Relaxed structures from a DFT study of these cases:
- an O vacancy near the interface of amorphous HfO2 on amorphous In2O3
- an O vacancy with added 2 F near the interface of amorphous HfO2 on amorphous In2O3

They can include metastable forms and reference structures, such as a clean host or a free molecule. Learned potentials proposed many of the starting structures, and made any amorphous part.

A periodic cell (F2Hf40In52O157), relaxed in r2SCAN:
251
Lattice="11 0 0 0 11 0 0 0 26.2338" pbc="T T T"
O 10.886 9.494 0.011
Hf 7.715 8.149 0.211
O 5.842 9.481 0.244
Hf 5.538 5.509 0.315
O 9.522 7.162 0.272
O 10.984 4.58 0.396
O 3.861 6.487 0.536
In 9.838 0.237 0.624
O 1.065 0.84 0.561
In 1.785 5.717 0.606
O 7.731 0.87 0.736
O 2.712 3.694 0.989
O 2.796 9.682 1.113
In 5.726 0.357 1.377
In 0.756 2.92 1.407
In 4.333 8.315 1.444
O 3.774 1.283 1.582
O 6.477 7.223 1.654
O 8.655 9.346 1.671
O 9.898 1.995 1.872
In 10.697 8.34 1.911
In 7.922 2.871 2.033
O 5.554 4.63 2.091
O 1.483 7.272 2.099
In 2.116 0.158 2.442
O 6.085 2.036 2.624
In 4.168 3.084 2.688
O 0.993 4.774 2.885
O 8.232 4.727 3.031
O 0.179 10.205 3.067
O 5.607 10.158 3.195
O 1.365 1.964 3.28
In 7.465 9.158 3.33
O 4.234 7.5 3.413
In 6.475 5.937 3.452
In 10.131 5.35 3.622
O 9.983 7.469 3.75
In 2.336 6.45 3.801
In 10.276 1.421 3.892
O 8.232 1.976 4.072
O 3.473 4.516 4.171
In 6.316 0.941 4.546
O 7.125 7.569 4.519
O 2.663 10.552 4.478
O 4.327 1.996 4.629
O 10.398 3.418 4.727
In 1.539 3.62 4.658
In 4.211 9.04 4.867
O 7.859 10.416 4.934
In 0.774 9.601 5.043
O 2.213 8.051 5.298
O 6.392 4.992 5.407
In 8.279 3.567 5.49
O 1.224 5.595 5.564
O 10.682 0.472 5.679
O 9.203 5.485 5.68
In 8.92 7.515 5.675
In 4.77 3.703 5.807
In 3.173 0.874 6.102
O 5.077 10.68 6.144
O 6.665 2.369 6.202
O 1.806 2.561 6.422
O 10.331 8.899 6.465
O 4.592 7.895 6.654
In 8.956 10.567 6.65
In 2.589 6.714 6.998
In 10.712 4.95 7.051
In 5.991 6.313 7.139
O 4.145 5.181 7.216
O 7.533 7.877 7.208
O 9.588 3.094 7.395
In 0.3 1.583 7.514
O 4.178 2.32 7.463
O 1.863 10.894 7.542
In 5.965 1.331 7.846
In 5.713 9.295 7.879
O 1.534 5.019 8.136
O 7.383 10.752 8.086
O 10.048 6.524 8.296
O 10.095 0.091 8.378
In 2.935 3.595 8.541
In 0.292 9.219 8.548
O 7.241 5.155 8.596
O 1.677 7.688 8.584
O 4.703 10.888 8.993
In 8.212 7.16 9.127
O 5.914 7.637 9.164
O 1.456 2.161 9.329
In 8.625 3.468 9.305
In 2.635 0.316 9.53
O 6.592 2.394 9.558
In 0.67 6.077 9.72
O 9.494 8.848 9.718
O 10.386 4.372 9.889
In 8.626 10.804 9.995
O 3.988 4.32 10.14
In 5.985 4.512 10.19
O 1.27 9.978 10.329
O 9.293 1.813 10.61
In 5.615 0.822 10.82
O 6.688 10.01 10.905
In 0.319 2.954 11.042
O 3.655 1.342 11.074
O 7.838 7.294 11.25
In 5.642 8.012 11.219
O 7.78 4.274 11.279
O 3.521 7.49 11.341
O 0.374 7.177 11.446
O 1.595 4.799 11.5
O 5.667 5.896 11.795
In 1.902 8.639 11.815
In 9.6 8.266 11.858
In 3.586 5.409 11.981
O 9.055 10.326 12.078
In 8.277 2.616 12.412
O 6.689 1.254 12.515
O 0.945 1.746 12.695
F 2.389 10.562 12.711
O 10.176 3.724 12.84
In 7.606 5.808 12.824
In 3.09 2.048 12.925
In 0.18 5.543 12.985
O 4.374 3.637 13.11
In 10.607 0.052 13.225
O 5.668 8.84 13.237
In 7.195 10.312 13.225
O 0.164 9.032 13.302
O 9.432 6.771 13.441
F 2.99 8.449 13.818
O 9.271 1.582 13.983
O 7.223 3.698 14.168
O 3.945 5.967 14.198
O 1.494 4.07 14.263
O 3.697 1.024 14.608
Hf 0.131 2.685 14.58
O 6.473 6.291 14.579
O 8.699 9.274 14.689
Hf 5.296 4.329 14.794
O 0.751 6.516 14.769
Hf 4.757 7.892 14.81
In 2.32 10.398 14.816
O 6.913 0.378 15.142
O 0.558 0.572 15.067
Hf 10.444 8.092 15.127
Hf 2.373 5.533 15.544
Hf 7.952 2.248 15.572
O 9.681 3.65 15.634
O 1.221 8.886 15.727
O 3.562 3.868 15.942
O 6.271 8.482 15.979
O 3.951 9.724 15.978
Hf 4.959 0.619 16.181
O 5.91 2.619 16.209
O 9.234 6.514 16.267
O 3.382 7.166 16.375
Hf 7.221 6.843 16.52
Hf 8.088 10.09 16.487
O 9.143 0.865 16.555
O 0.891 2.451 16.591
O 5.755 5.348 16.704
O 10.067 9.414 16.897
Hf 9.422 4.719 17.295
Hf 0.095 0.758 17.367
O 1.713 5.055 17.392
Hf 2.286 8.519 17.383
O 8.053 3.222 17.458
O 6.275 10.744 17.495
O 3.68 1.157 17.614
Hf 2.572 3.119 17.648
O 7.91 8.364 17.815
O 1.543 10.421 17.87
Hf 6.258 3.975 17.997
O 0.675 7.497 18.125
O 7.685 5.601 18.268
O 4.413 3.438 18.544
O 10.615 4.442 18.809
Hf 9.935 8.625 18.816
O 8.498 10.4 18.81
O 1.518 1.675 18.943
O 10.108 1.545 19.025
Hf 6.592 9.676 19.127
O 3.197 9.041 19.184
Hf 2.942 0.153 19.361
Hf 1.222 5.825 19.38
O 5.861 7.829 19.363
O 2.146 3.892 19.64
O 3.16 6.272 19.58
O 9.093 7.181 19.913
O 4.98 10.706 19.917
Hf 0.26 2.916 20.129
O 6.148 4.463 20.081
Hf 7.166 6.397 20.225
O 10.509 9.894 20.257
Hf 8.963 0.594 20.422
Hf 4.109 3.662 20.519
Hf 4.047 7.674 20.512
O 7.22 1.788 20.588
O 0.536 7.417 20.655
O 3.688 1.697 20.776
O 7.207 10.227 21.054
O 0.308 4.906 21.189
O 1.947 10.74 21.203
O 9.602 2.474 21.333
O 8.447 5.123 21.298
Hf 5.641 0.766 21.537
O 5.499 6.652 21.517
Hf 0.867 9.092 21.736
Hf 7.463 3.477 21.827
Hf 9.922 6.522 21.841
O 1.109 2.457 21.99
O 3.216 4.712 21.979
O 7.819 7.584 21.991
O 5.389 2.841 22.149
O 2.809 8.052 22.052
O 9.34 0.112 22.373
O 10.029 8.515 22.643
O 4.271 10.916 22.726
Hf 2.488 1.052 22.816
Hf 8.063 9.549 22.88
Hf 1.336 4.435 23.022
O 6.479 4.771 23.2
O 0.653 6.445 23.221
Hf 10.249 1.771 23.279
Hf 6.519 6.789 23.388
O 6.798 0.309 23.506
O 8.228 2.76 23.504
Hf 4.457 4.39 23.613
O 6.177 8.82 23.637
O 0.829 0.578 23.814
O 3.007 2.813 23.812
O 1.172 9.021 23.824
O 9.203 6.276 23.897
O 10.768 3.641 23.999
O 4.594 6.423 23.996
Hf 2.643 7.298 24.019
O 2.519 5.221 24.499
Hf 5.043 10.294 24.534
Hf 10.483 7.862 24.691
O 8.592 9.01 24.799
O 3.151 0.423 24.864
O 3.539 8.908 24.911
O 9.374 1.104 25.012
Hf 7.448 1.758 25.095
In 9.404 4.73 25.31
O 6.902 6.549 25.436
O 4.981 3.887 25.515
O 5.495 1.131 25.568
O 1.288 7.365 25.611
Hf 1.796 10.082 25.557
In 3.544 2.244 25.872
O 7.855 3.575 26.172

A periodic cell (F2Hf40In52O157, charge +1, net moment 1 μB), relaxed in r2SCAN:
251
Lattice="11 0 0 0 11 0 0 0 26.2338" pbc="T T T"
O 10.897 9.482 -0.002
Hf 7.738 8.131 0.193
Hf 5.615 5.457 0.312
O 9.545 7.143 0.257
O 5.856 9.454 0.251
O 0.005 4.565 0.396
In 1.832 5.679 0.527
O 3.926 6.425 0.523
In 9.848 0.224 0.624
O 1.075 0.819 0.566
O 7.74 0.873 0.737
O 2.73 3.666 0.987
O 2.804 9.65 1.109
In 5.737 0.332 1.376
In 0.769 2.899 1.404
In 4.338 8.275 1.389
O 3.788 1.256 1.581
O 6.542 7.17 1.637
O 8.68 9.34 1.647
O 9.913 1.981 1.889
In 10.734 8.302 1.874
In 7.932 2.846 2.039
O 5.609 4.58 2.091
O 1.512 7.206 2.058
In 2.13 0.127 2.439
O 6.105 1.997 2.642
In 4.2 3.053 2.677
O 1.002 4.718 2.897
O 0.212 10.144 3.055
O 8.232 4.662 3.16
O 5.624 10.141 3.207
O 1.367 1.923 3.287
In 7.488 9.151 3.296
O 4.289 7.456 3.374
In 6.437 5.944 3.451
In 10.164 5.327 3.631
O 9.995 7.439 3.717
In 2.381 6.403 3.751
In 10.296 1.407 3.915
O 8.258 1.933 4.08
O 3.509 4.499 4.149
O 7.108 7.578 4.504
O 2.686 10.515 4.482
In 6.339 0.91 4.55
O 4.327 1.979 4.629
In 1.589 3.574 4.639
O 10.427 3.407 4.798
In 4.252 9.014 4.826
O 7.888 10.366 4.936
In 0.793 9.538 5.019
O 2.252 8.002 5.245
In 8.257 3.606 5.407
O 6.393 5.003 5.407
O 1.272 5.554 5.553
In 8.905 7.512 5.609
O 10.711 0.412 5.68
O 9.245 5.496 5.728
In 4.788 3.682 5.802
In 3.188 0.844 6.097
O 5.111 10.673 6.137
O 6.677 2.384 6.18
O 1.818 2.535 6.423
O 10.36 8.822 6.476
O 4.619 7.887 6.631
In 8.986 10.509 6.649
In 2.614 6.676 6.946
In 10.788 4.827 6.979
In 6.001 6.3 7.14
O 4.155 5.161 7.206
O 7.593 7.823 7.218
O 9.628 3.059 7.439
In 0.307 1.557 7.508
O 4.195 2.293 7.459
O 1.879 10.879 7.559
In 5.997 1.319 7.816
In 5.722 9.293 7.862
O 1.543 4.959 8.142
O 7.409 10.732 8.077
O 10.114 0.061 8.38
In 2.963 3.556 8.546
O 10.023 6.194 8.51
O 1.617 7.621 8.497
In 0.362 9.254 8.539
O 7.227 5.152 8.61
O 4.721 10.88 8.97
O 5.917 7.636 9.148
In 8.171 7.142 9.166
O 1.434 2.161 9.336
In 8.616 3.48 9.286
In 2.664 0.326 9.536
O 6.607 2.394 9.531
O 9.534 8.783 9.667
In 0.863 6.043 9.781
O 10.329 4.485 9.971
In 8.66 10.781 9.979
O 3.979 4.363 10.126
In 5.976 4.494 10.203
O 1.343 9.943 10.301
O 9.325 1.849 10.582
In 5.636 0.823 10.777
O 6.684 10 10.88
O 3.695 1.419 11.007
In 0.323 2.903 11.06
In 5.612 8.003 11.201
O 7.773 4.279 11.277
O 7.839 7.312 11.267
O 3.492 7.459 11.299
O 1.609 4.77 11.486
O 0.416 7.163 11.455
O 5.675 5.904 11.792
In 9.639 8.25 11.827
In 1.919 8.658 11.846
In 3.603 5.403 12.008
O 9.053 10.303 12.032
In 8.284 2.622 12.395
O 6.7 1.258 12.479
O 1.017 1.773 12.732
F 2.576 10.55 12.662
O 10.191 3.721 12.797
In 7.609 5.817 12.826
In 3.123 2.038 12.893
In 0.195 5.54 12.99
O 4.396 3.641 13.105
O 5.648 8.83 13.203
In 7.149 10.309 13.17
O 0.214 9.003 13.298
O 9.448 6.782 13.441
In 10.318 10.865 13.574
F 2.998 8.408 13.812
O 9.269 1.622 13.982
O 7.24 3.689 14.163
O 3.968 5.975 14.2
O 1.491 4.12 14.261
Hf 0.185 2.673 14.539
O 3.703 1.044 14.609
O 6.483 6.274 14.59
O 8.826 9.436 14.602
Hf 5.318 4.326 14.796
O 0.77 6.514 14.79
Hf 4.78 7.912 14.818
In 2.344 10.4 14.758
O 6.924 0.376 15.12
O 0.577 0.565 15.101
Hf 10.479 8.046 15.142
Hf 7.97 2.249 15.577
O 9.709 3.638 15.616
Hf 2.407 5.537 15.551
O 1.24 8.909 15.711
O 3.579 3.868 15.934
O 6.405 8.516 15.872
O 4.004 9.72 15.911
Hf 4.974 0.625 16.165
O 5.929 2.618 16.21
O 9.22 6.501 16.245
O 3.412 7.186 16.378
O 9.17 0.837 16.534
Hf 7.229 6.831 16.539
Hf 8.082 10.074 16.482
O 0.93 2.468 16.566
O 5.764 5.34 16.718
O 10.032 9.308 16.862
Hf 9.444 4.702 17.277
Hf 0.129 0.798 17.37
O 1.747 5.06 17.394
Hf 2.277 8.52 17.379
O 8.079 3.21 17.456
O 6.284 10.733 17.484
O 3.686 1.139 17.603
Hf 2.595 3.123 17.646
O 7.886 8.351 17.832
O 1.518 10.414 17.881
Hf 6.281 3.963 18.004
O 0.683 7.486 18.102
O 7.71 5.584 18.269
O 4.434 3.42 18.542
O 10.638 4.438 18.792
Hf 9.941 8.618 18.817
O 8.518 10.396 18.784
O 1.528 1.684 18.925
O 10.114 1.558 19.019
Hf 6.604 9.674 19.127
O 3.208 9.048 19.159
O 5.864 7.829 19.347
Hf 2.954 0.153 19.356
Hf 1.238 5.822 19.373
O 2.164 3.891 19.64
O 3.172 6.274 19.569
O 9.103 7.178 19.908
O 4.988 10.697 19.917
Hf 0.27 2.921 20.129
O 6.159 4.46 20.079
Hf 7.177 6.395 20.218
O 10.512 9.898 20.253
Hf 8.977 0.591 20.414
Hf 4.122 3.66 20.517
Hf 4.058 7.681 20.491
O 7.23 1.787 20.581
O 0.542 7.421 20.63
O 3.701 1.693 20.768
O 7.229 10.228 21.043
O 0.317 4.903 21.18
O 1.954 10.745 21.192
O 9.611 2.472 21.333
O 8.459 5.12 21.289
Hf 5.653 0.766 21.532
O 5.506 6.656 21.495
Hf 0.876 9.093 21.72
Hf 7.477 3.475 21.824
Hf 9.935 6.516 21.831
O 1.121 2.456 21.985
O 3.227 4.708 21.979
O 7.829 7.579 21.984
O 2.819 8.065 22.029
O 5.4 2.837 22.147
O 9.351 0.112 22.369
O 10.043 8.51 22.631
O 4.282 10.914 22.722
Hf 2.495 1.047 22.812
Hf 8.081 9.545 22.873
Hf 1.35 4.428 23.015
O 6.486 4.773 23.187
O 0.688 6.449 23.197
Hf 10.258 1.769 23.28
Hf 6.509 6.794 23.367
O 6.812 0.314 23.504
O 8.238 2.773 23.514
Hf 4.47 4.381 23.607
O 6.192 8.824 23.63
O 0.836 0.581 23.813
O 3.018 2.806 23.808
O 1.189 9.026 23.805
O 9.246 6.266 23.888
O 10.784 3.64 23.996
O 4.588 6.42 23.956
Hf 2.656 7.299 23.986
O 2.524 5.214 24.509
Hf 5.054 10.29 24.524
Hf 10.503 7.858 24.672
O 8.614 9.002 24.788
O 3.159 0.409 24.86
O 3.558 8.894 24.907
O 9.38 1.111 25.018
Hf 7.454 1.758 25.093
In 9.422 4.726 25.309
O 6.919 6.543 25.405
O 5.006 3.86 25.501
O 5.506 1.112 25.572
O 1.314 7.373 25.595
Hf 1.807 10.064 25.55
In 3.557 2.225 25.865
O 7.849 3.6 26.194

A periodic cell (F2Hf40In52O157, charge +1, net moment 1 μB), relaxed in HSE06:
251
Lattice="11 0 0 0 11 0 0 0 26.2338" pbc="T T T"
O 10.896 9.485 0.027
Hf 5.516 5.537 0.334
O 9.531 7.168 0.311
Hf 7.727 8.123 0.25
O 5.82 9.464 0.264
O 0.003 4.532 0.398
O 3.829 6.493 0.539
In 9.853 0.222 0.63
O 1.071 0.839 0.562
O 7.757 0.831 0.732
In 1.766 5.692 0.662
O 2.723 3.675 0.987
O 2.777 9.7 1.107
In 5.746 0.354 1.379
In 0.776 2.886 1.403
In 4.287 8.322 1.426
O 3.798 1.286 1.587
O 6.461 7.178 1.64
O 8.648 9.317 1.711
O 9.919 1.956 1.892
In 10.703 8.334 1.934
In 7.962 2.848 2.026
O 5.554 4.639 2.1
O 1.477 7.258 2.115
In 2.126 0.157 2.447
O 6.122 2.04 2.606
In 4.2 3.084 2.683
O 1.008 4.766 2.885
O 8.288 4.718 2.967
O 0.206 10.182 3.077
O 5.643 10.21 3.212
O 1.371 1.957 3.28
In 6.572 5.901 3.426
O 4.184 7.585 3.398
In 7.46 9.193 3.365
In 10.155 5.331 3.618
In 2.344 6.468 3.813
O 10.039 7.435 3.773
In 10.298 1.44 3.915
O 8.259 2.003 4.084
O 3.482 4.514 4.163
In 6.337 0.964 4.535
O 7.184 7.548 4.475
O 2.66 10.563 4.492
O 4.358 2.012 4.624
In 1.571 3.617 4.646
O 10.435 3.423 4.754
In 4.188 9.059 4.882
In 0.778 9.595 5.041
O 7.862 10.44 4.957
O 2.209 8.053 5.324
O 6.408 4.988 5.393
In 8.306 3.548 5.525
O 1.264 5.584 5.57
O 10.688 0.463 5.683
O 9.211 5.463 5.668
In 8.947 7.492 5.662
In 4.784 3.717 5.792
In 3.193 0.887 6.092
O 5.074 10.683 6.144
O 6.684 2.367 6.202
O 1.814 2.548 6.412
O 10.332 8.893 6.462
O 4.612 7.903 6.644
In 8.974 10.556 6.654
In 10.737 4.932 7.012
In 2.594 6.708 7
In 5.998 6.313 7.109
O 4.154 5.195 7.201
O 7.545 7.836 7.184
O 4.2 2.337 7.443
O 9.619 3.093 7.417
In 0.328 1.561 7.513
O 1.89 10.903 7.546
In 5.977 1.324 7.824
In 5.727 9.3 7.856
O 1.527 4.993 8.143
O 7.401 10.742 8.08
O 10.033 6.462 8.288
O 10.12 0.072 8.378
In 2.937 3.584 8.514
In 0.31 9.216 8.547
O 7.235 5.144 8.599
O 1.652 7.657 8.573
O 4.732 10.891 8.973
In 8.213 7.142 9.098
O 5.926 7.663 9.151
O 1.484 2.143 9.338
In 8.647 3.458 9.312
In 2.662 0.292 9.513
O 6.61 2.371 9.54
In 0.635 6.056 9.699
O 9.508 8.828 9.705
O 10.373 4.363 9.955
In 8.645 10.782 9.989
O 4.002 4.256 10.126
In 5.991 4.472 10.16
O 1.32 9.939 10.317
O 9.303 1.787 10.605
In 5.657 0.797 10.791
O 6.716 9.992 10.905
In 0.349 2.94 11.04
O 3.688 1.207 11.102
O 7.853 7.261 11.222
In 5.656 7.995 11.191
O 7.757 4.226 11.292
O 0.369 7.153 11.435
O 1.604 4.784 11.497
O 3.535 7.48 11.459
O 5.659 5.873 11.747
In 9.597 8.245 11.824
In 1.885 8.606 11.817
In 3.592 5.351 11.945
O 9.072 10.301 12.091
In 8.3 2.575 12.404
O 6.712 1.224 12.497
O 0.981 1.753 12.702
O 10.181 3.695 12.843
In 7.59 5.777 12.771
F 2.259 10.528 12.767
In 3.135 1.957 12.908
In 0.19 5.511 12.96
O 4.353 3.579 13.096
In 10.658 0.032 13.196
O 5.691 8.806 13.215
In 7.193 10.297 13.213
O 0.102 8.991 13.315
O 9.415 6.722 13.413
F 2.975 8.513 13.927
O 9.297 1.547 13.978
O 7.211 3.636 14.181
O 3.921 5.873 14.173
O 1.431 4.101 14.284
O 6.462 6.263 14.518
O 3.785 0.942 14.58
Hf 0.123 2.666 14.575
O 0.768 6.559 14.716
Hf 4.775 7.725 14.677
O 8.562 9.141 14.725
Hf 5.275 4.246 14.789
In 2.329 10.429 14.877
O 0.58 0.542 15.06
Hf 10.295 7.961 15.062
O 6.946 0.352 15.151
Hf 2.344 5.512 15.542
Hf 7.956 2.23 15.564
O 9.675 3.609 15.649
O 1.094 8.84 15.782
O 3.546 3.842 15.935
O 6.011 8.329 16.063
Hf 4.956 0.596 16.238
O 5.902 2.582 16.222
O 9.212 6.454 16.227
O 3.758 9.816 16.239
O 3.309 7.195 16.28
Hf 7.179 6.832 16.503
Hf 8.141 10.116 16.491
O 9.202 0.848 16.552
O 0.921 2.439 16.581
O 5.757 5.305 16.655
O 10.138 9.315 16.821
Hf 9.402 4.689 17.302
Hf 0.132 0.79 17.406
O 1.719 5.052 17.391
O 8.041 3.195 17.459
Hf 2.42 8.543 17.466
O 6.322 10.709 17.474
O 3.695 1.199 17.652
Hf 2.585 3.124 17.665
O 7.918 8.369 17.724
O 1.523 10.388 17.895
Hf 6.259 3.969 17.992
O 7.664 5.599 18.243
O 0.737 7.512 18.156
O 4.418 3.47 18.552
O 10.621 4.441 18.797
Hf 10.007 8.593 18.833
O 8.564 10.358 18.784
O 1.532 1.673 18.945
O 10.125 1.549 19.034
Hf 6.637 9.651 19.121
O 3.258 9.061 19.231
Hf 2.972 0.167 19.397
Hf 1.234 5.827 19.375
O 5.895 7.826 19.394
O 3.158 6.337 19.54
O 2.167 3.898 19.641
O 9.072 7.205 19.897
O 5.04 10.722 19.899
Hf 0.275 2.924 20.144
O 6.173 4.439 20.078
Hf 7.179 6.375 20.25
O 10.539 9.881 20.267
Hf 9 0.563 20.43
Hf 4.141 3.635 20.533
O 7.263 1.764 20.608
Hf 4.071 7.658 20.556
O 0.504 7.417 20.653
O 3.702 1.675 20.783
O 7.262 10.201 21.036
O 0.323 4.893 21.178
O 1.969 10.72 21.213
O 9.642 2.434 21.343
O 8.478 5.101 21.284
Hf 5.692 0.739 21.549
O 5.513 6.63 21.524
Hf 7.484 3.461 21.837
Hf 0.878 9.075 21.766
Hf 9.934 6.51 21.862
O 1.143 2.447 21.987
O 3.252 4.7 21.963
O 7.84 7.537 22.02
O 5.421 2.814 22.136
O 2.801 8.034 22.064
O 9.367 0.081 22.377
O 10.037 8.491 22.664
O 4.296 10.907 22.725
Hf 2.527 1.049 22.816
Hf 8.08 9.525 22.894
Hf 1.362 4.422 23.008
O 6.489 4.763 23.184
O 0.685 6.429 23.192
Hf 10.277 1.741 23.284
Hf 6.518 6.78 23.418
O 6.819 0.282 23.493
O 8.255 2.734 23.504
Hf 4.467 4.386 23.625
O 6.176 8.812 23.614
O 0.868 0.553 23.808
O 3.045 2.803 23.808
O 9.26 6.233 23.93
O 1.166 8.99 23.857
O 10.805 3.61 23.988
O 4.602 6.418 24.013
Hf 2.631 7.278 24.049
O 2.548 5.199 24.465
Hf 5.048 10.274 24.542
Hf 10.483 7.839 24.724
O 8.578 8.964 24.809
O 3.18 0.434 24.866
O 3.524 8.914 24.918
O 9.404 1.068 25.009
Hf 7.482 1.726 25.1
In 9.447 4.664 25.299
O 6.906 6.535 25.443
O 5.005 3.892 25.523
Hf 1.792 10.118 25.548
O 5.526 1.111 25.567
O 1.266 7.281 25.616
In 3.588 2.246 25.877
O 7.921 3.514 26.166

A periodic cell (F2Hf40In52O157), relaxed in HSE06:
251
Lattice="11 0 0 0 11 0 0 0 26.2338" pbc="T T T"
O 10.882 9.496 0.032
Hf 7.718 8.124 0.248
Hf 5.525 5.535 0.342
O 9.519 7.178 0.315
O 5.796 9.471 0.286
O 10.992 4.541 0.396
O 3.834 6.486 0.544
In 9.838 0.233 0.636
O 1.051 0.854 0.57
In 1.765 5.695 0.633
O 7.741 0.841 0.737
O 2.71 3.682 0.996
O 2.754 9.711 1.109
In 5.73 0.363 1.393
In 0.759 2.902 1.414
In 4.256 8.327 1.411
O 3.783 1.296 1.602
O 6.469 7.167 1.637
O 8.637 9.331 1.709
O 9.899 1.968 1.903
In 10.7 8.34 1.929
In 7.944 2.866 2.034
O 5.556 4.641 2.113
O 1.475 7.256 2.1
In 2.107 0.171 2.449
O 6.111 2.047 2.617
In 4.189 3.098 2.692
O 0.993 4.771 2.889
O 8.285 4.739 2.964
O 0.201 10.182 3.079
O 5.636 10.23 3.237
O 1.353 1.97 3.288
In 6.571 5.918 3.433
O 4.178 7.609 3.39
In 7.459 9.219 3.368
In 10.147 5.346 3.627
In 2.338 6.484 3.807
O 10.038 7.449 3.772
In 10.28 1.466 3.928
O 8.242 2.035 4.101
O 3.472 4.539 4.165
O 7.185 7.572 4.473
O 2.656 10.588 4.499
In 6.327 0.988 4.556
O 4.35 2.045 4.637
In 1.56 3.638 4.65
O 10.422 3.442 4.763
In 4.19 9.087 4.876
In 0.776 9.618 5.047
O 7.866 10.468 4.957
O 2.209 8.073 5.314
O 6.406 5.018 5.403
In 8.299 3.573 5.55
O 1.253 5.607 5.57
O 10.681 0.485 5.687
O 9.21 5.487 5.676
In 8.947 7.515 5.664
In 4.776 3.753 5.803
In 3.187 0.915 6.105
O 6.672 2.397 6.219
O 5.067 10.721 6.151
O 1.803 2.568 6.407
O 10.332 8.917 6.463
O 4.616 7.945 6.644
In 8.968 10.574 6.664
In 10.734 4.962 7.031
In 2.591 6.736 6.997
In 5.999 6.353 7.131
O 4.155 5.238 7.201
O 7.555 7.869 7.185
O 9.609 3.126 7.425
In 0.323 1.592 7.521
O 4.188 2.379 7.456
O 1.887 10.94 7.558
In 5.967 1.369 7.852
In 5.715 9.342 7.873
O 1.536 5.024 8.145
O 7.39 10.779 8.081
O 10.036 6.488 8.302
O 10.111 0.107 8.38
In 2.943 3.622 8.553
O 7.236 5.18 8.61
O 1.644 7.688 8.559
In 0.313 9.252 8.557
O 4.719 10.935 8.987
In 8.22 7.184 9.109
O 5.937 7.699 9.149
O 1.476 2.184 9.341
In 8.647 3.498 9.332
In 2.657 0.347 9.538
O 6.599 2.416 9.562
In 0.651 6.084 9.712
O 9.513 8.865 9.705
O 10.394 4.383 9.946
In 8.636 10.816 9.999
O 4.009 4.334 10.136
In 6 4.523 10.19
O 1.328 9.976 10.309
O 9.288 1.826 10.613
In 5.64 0.844 10.821
O 6.7 10.037 10.894
O 3.681 1.325 11.099
In 0.342 2.967 11.065
O 7.859 7.312 11.226
In 5.654 8.031 11.203
O 7.777 4.281 11.304
O 3.539 7.503 11.34
O 0.389 7.189 11.433
O 1.612 4.818 11.519
O 5.679 5.919 11.771
In 9.618 8.273 11.845
In 1.915 8.64 11.802
In 3.603 5.422 11.974
O 9.071 10.323 12.075
In 8.291 2.626 12.425
O 6.721 1.25 12.508
O 0.964 1.75 12.7
F 2.384 10.55 12.719
In 7.608 5.846 12.799
In 3.11 2.047 12.933
O 10.195 3.726 12.854
In 0.191 5.547 12.984
O 4.367 3.649 13.106
In 10.604 0.049 13.247
O 5.701 8.832 13.222
In 7.208 10.315 13.219
O 0.166 9.037 13.294
O 9.442 6.774 13.415
F 3.005 8.448 13.806
O 9.285 1.582 13.984
O 7.221 3.658 14.183
O 3.958 5.968 14.198
O 1.491 4.078 14.282
O 3.701 1.023 14.61
Hf 0.139 2.686 14.582
O 6.493 6.263 14.566
O 8.714 9.277 14.684
Hf 5.309 4.324 14.792
O 0.756 6.52 14.762
Hf 4.761 7.895 14.8
In 2.329 10.401 14.817
O 6.922 0.367 15.144
O 0.572 0.572 15.065
Hf 10.451 8.091 15.118
Hf 2.383 5.533 15.541
Hf 7.958 2.235 15.58
O 9.682 3.627 15.65
O 1.225 8.896 15.722
O 3.576 3.875 15.945
O 6.284 8.462 15.959
O 3.966 9.723 15.952
Hf 4.968 0.609 16.184
O 5.917 2.604 16.224
O 9.23 6.492 16.264
O 3.382 7.178 16.364
Hf 7.226 6.83 16.517
Hf 8.096 10.073 16.486
O 9.156 0.844 16.559
O 0.903 2.446 16.594
O 5.769 5.335 16.693
O 10.059 9.372 16.899
Hf 9.418 4.704 17.301
Hf 0.106 0.761 17.372
O 1.73 5.052 17.391
Hf 2.277 8.515 17.384
O 8.051 3.212 17.464
O 6.284 10.725 17.492
O 3.685 1.14 17.614
Hf 2.583 3.118 17.646
O 7.9 8.352 17.816
O 1.538 10.413 17.881
Hf 6.258 3.966 17.995
O 0.677 7.489 18.128
O 7.68 5.589 18.271
O 4.42 3.419 18.554
O 10.625 4.429 18.802
Hf 9.929 8.61 18.828
O 8.505 10.379 18.819
O 1.532 1.673 18.94
O 10.124 1.525 19.034
Hf 6.598 9.665 19.13
O 3.21 9.044 19.169
Hf 2.948 0.146 19.366
Hf 1.224 5.816 19.377
O 5.864 7.826 19.383
O 2.157 3.888 19.637
O 3.147 6.293 19.581
O 9.068 7.184 19.932
O 4.991 10.693 19.931
Hf 0.271 2.905 20.129
O 6.148 4.448 20.085
Hf 7.159 6.384 20.245
O 10.507 9.88 20.27
Hf 8.978 0.571 20.435
Hf 4.119 3.638 20.527
Hf 4.039 7.682 20.515
O 7.235 1.772 20.619
O 0.508 7.41 20.648
O 3.694 1.676 20.79
O 7.219 10.211 21.062
O 0.309 4.889 21.181
O 1.95 10.722 21.212
O 9.63 2.435 21.34
O 8.447 5.108 21.305
O 5.485 6.654 21.517
Hf 5.659 0.745 21.55
Hf 0.859 9.075 21.749
Hf 7.453 3.47 21.845
Hf 9.922 6.508 21.853
O 1.127 2.446 21.99
O 3.226 4.689 21.976
O 7.814 7.552 22.031
O 2.792 8.055 22.053
O 5.396 2.825 22.151
O 9.345 0.085 22.387
O 10.021 8.489 22.66
O 4.279 10.915 22.743
Hf 2.508 1.05 22.811
Hf 8.061 9.529 22.898
Hf 1.346 4.424 23.007
O 6.462 4.774 23.195
O 0.686 6.438 23.183
Hf 10.261 1.746 23.281
Hf 6.47 6.796 23.399
O 6.8 0.294 23.52
O 8.238 2.746 23.51
Hf 4.444 4.386 23.63
O 6.161 8.825 23.641
O 0.852 0.562 23.816
O 3.024 2.802 23.82
O 1.147 9.001 23.847
O 9.27 6.236 23.937
O 10.789 3.612 23.99
O 4.563 6.425 23.998
Hf 2.61 7.287 24.027
O 2.52 5.204 24.481
Hf 5.03 10.288 24.555
Hf 10.469 7.845 24.716
O 8.574 8.976 24.814
O 3.162 0.439 24.879
O 3.503 8.918 24.922
O 9.39 1.085 25.017
Hf 7.464 1.73 25.102
In 9.432 4.663 25.297
O 6.884 6.551 25.43
O 4.987 3.899 25.531
Hf 1.773 10.121 25.542
O 5.506 1.122 25.586
O 1.254 7.3 25.611
In 3.568 2.251 25.885
O 7.897 3.532 26.174
